Relaxed point defects in CdO (Fm-3m)

Each is one defect in a periodic cell, named by the atoms that it adds and removes. Nearby atoms may have rearranged, and its site needn't be the most stable one. Unless it was free, the lattice is the bulk crystal's, which may come from another functional.

One interstitial O atom (Cd27O28, charge -2), loosely relaxed in r2SCAN:
55
Lattice="-7.0588 0 7.0588 0 7.0588 7.0588 -7.0588 7.0588 0" pbc="T T T"
Cd -2.339 2.337 0.007
Cd -4.714 4.712 0.011
Cd -2.34 0.022 2.337
Cd -0.011 2.337 2.336
Cd -7.027 4.708 2.338
Cd -4.711 7.014 2.336
O -2.362 2.366 2.359
O -4.685 4.68 2.363
O -7.059 7.055 2.366
Cd -4.714 0.055 4.711
Cd -7.024 2.34 4.707
O -4.679 2.38 4.681
Cd -9.372 4.748 4.73
O -7.038 4.719 4.723
Cd -4.712 4.71 4.715
O -2.374 4.675 4.682
Cd -0.036 4.712 4.711
O -4.722 7.027 4.723
Cd -2.34 7.012 4.708
O -9.388 7.083 4.72
Cd -7.058 7.054 4.695
Cd -9.398 9.401 4.711
O -7.076 9.39 4.719
Cd -4.744 9.351 4.732
Cd -4.709 2.341 7.031
Cd -2.342 4.707 7.031
O -7.052 2.365 7.057
O -9.392 4.717 7.075
Cd -7.056 4.692 7.064
O -4.717 4.713 7.056
O -2.366 7.049 7.057
O -11.743 7.065 7.063
Cd -9.423 7.064 7.069
O -7.056 7.055 7.057
Cd -4.693 7.052 7.064
O -9.398 9.398 7.055
Cd -7.067 9.419 7.07
O -4.72 9.392 7.073
O -7.067 11.74 7.062
O -11.968 9.165 9.183
O -9.186 11.973 9.191
Cd -9.4 4.705 9.396
O -7.075 4.711 9.392
Cd -4.725 4.73 9.406
O -9.398 7.035 9.396
Cd -7.065 7.062 9.427
O -4.716 7.081 9.389
Cd -9.43 9.417 9.432
O -7.046 9.399 9.396
Cd -4.709 9.402 9.393
O -10.627 10.614 10.663
O -7.067 7.064 11.74
O -9.163 9.152 11.978
O -12.044 12.062 12.017
Cd -7.049 7.048 14.097

One interstitial O atom (Cd64O65), loosely relaxed in r2SCAN:
129
Lattice="-9.4117 0 9.4117 0 9.4117 9.4117 -9.4117 9.4117 0" pbc="T T T"
Cd -9.411 9.413 0.017
O -2.414 2.358 2.347
Cd -0.181 2.358 2.349
O -4.706 4.706 2.348
O -7.054 6.998 2.348
Cd -7.055 9.233 2.351
O -9.477 9.348 2.356
Cd -2.374 2.348 4.724
O -4.711 2.353 4.702
O -7.059 4.7 4.701
Cd -4.705 4.708 4.703
O -2.356 4.711 4.699
O -9.42 7.047 4.714
Cd -7.064 7.037 4.724
Cd -11.767 7.056 4.712
O -4.701 7.056 4.7
Cd -2.353 7.059 4.713
O -11.776 9.403 4.715
Cd -9.408 9.415 4.701
Cd -4.721 9.412 4.706
Cd -9.412 14.102 4.705
O -7.06 9.348 4.768
O -9.475 11.763 4.768
Cd -7.057 11.767 4.879
O -7.065 2.348 7.002
Cd -4.689 2.357 7.04
Cd -7.055 4.723 7.04
O -4.699 4.714 7.049
Cd -11.766 4.712 7.059
O -9.418 4.699 7.057
Cd -2.352 4.711 7.057
Cd -14.112 7.058 7.059
O -11.767 7.056 7.061
Cd -9.417 7.057 7.061
O -7.059 7.059 7.059
Cd -4.701 7.061 7.057
O -2.351 7.061 7.057
Cd -0.007 7.059 7.059
O -14.125 9.406 7.058
Cd -11.767 9.406 7.061
O -9.42 9.404 7.069
Cd -7.063 9.395 7.078
O -4.701 9.418 7.061
Cd -2.353 9.405 7.059
O -11.765 11.764 7.059
Cd -9.429 11.761 7.078
O -7.054 11.769 7.116
O -9.406 14.123 7.061
Cd -7.062 2.351 9.239
O -7.059 4.77 9.35
O -9.412 2.354 9.411
Cd -14.115 4.709 9.408
O -11.761 4.704 9.414
Cd -9.398 4.706 9.412
O -14.12 7.063 9.414
Cd -11.766 7.058 9.405
O -9.418 7.061 9.419
Cd -7.055 7.081 9.394
O -4.698 7.071 9.404
Cd -2.352 7.061 9.407
O -16.47 9.412 9.412
Cd -14.119 9.427 9.413
O -11.763 9.406 9.419
Cd -9.414 9.41 9.415
O -7.059 9.418 9.417
Cd -4.704 9.416 9.41
O -2.355 9.419 9.407
O -14.055 11.767 9.351
Cd -11.744 11.769 9.394
O -9.407 11.765 9.416
Cd -7.058 11.767 9.423
O -4.706 11.77 9.411
Cd -14.123 14.114 9.417
O -11.754 14.126 9.403
Cd -9.408 14.12 9.409
O -7.054 14.118 9.41
O -9.405 16.469 9.407
O -16.044 12.188 11.349
Cd -11.776 4.722 11.763
O -9.414 4.708 11.765
Cd -7.064 4.885 11.767
Cd -14.103 7.048 11.764
O -11.765 7.059 11.765
Cd -9.428 7.069 11.767
O -7.064 7.12 11.77
Cd -4.689 7.08 11.76
O -14.116 9.409 11.765
Cd -11.754 9.396 11.767
O -9.413 9.411 11.771
Cd -7.061 9.425 11.767
O -4.711 9.417 11.765
Cd -2.374 9.394 11.77
Cd -13.937 11.76 11.769
O -11.704 11.759 11.771
Cd -9.399 11.763 11.767
O -7.059 11.765 11.765
Cd -4.72 11.767 11.763
Cd -11.744 14.135 11.76
O -9.407 14.112 11.765
Cd -7.057 14.104 11.763
O -14.053 14.182 11.762
O -11.765 16.471 11.765
Cd -9.43 16.45 11.769
O -16.897 11.342 12.181
O -9.411 7.055 14.116
O -11.769 9.413 14.116
Cd -9.416 9.408 14.122
O -7.065 9.411 14.12
Cd -4.71 9.409 14.12
O -14.118 11.764 14.119
Cd -11.755 11.763 14.134
O -9.412 11.759 14.119
Cd -7.061 11.763 14.107
O -16.472 14.118 14.118
Cd -14.12 14.116 14.101
O -11.764 14.11 14.123
Cd -9.415 14.114 14.12
Cd -16.473 16.481 14.134
O -14.125 16.472 14.123
O -9.41 9.413 16.476
Cd -14.104 11.766 16.479
O -11.765 11.764 16.471
Cd -9.427 11.763 16.462
Cd -16.47 14.132 16.479
O -14.12 14.116 16.466
O -16.471 16.47 16.471
Cd -16.472 18.808 16.462
Cd -11.776 11.766 18.807
Cd -16.47 16.461 18.808
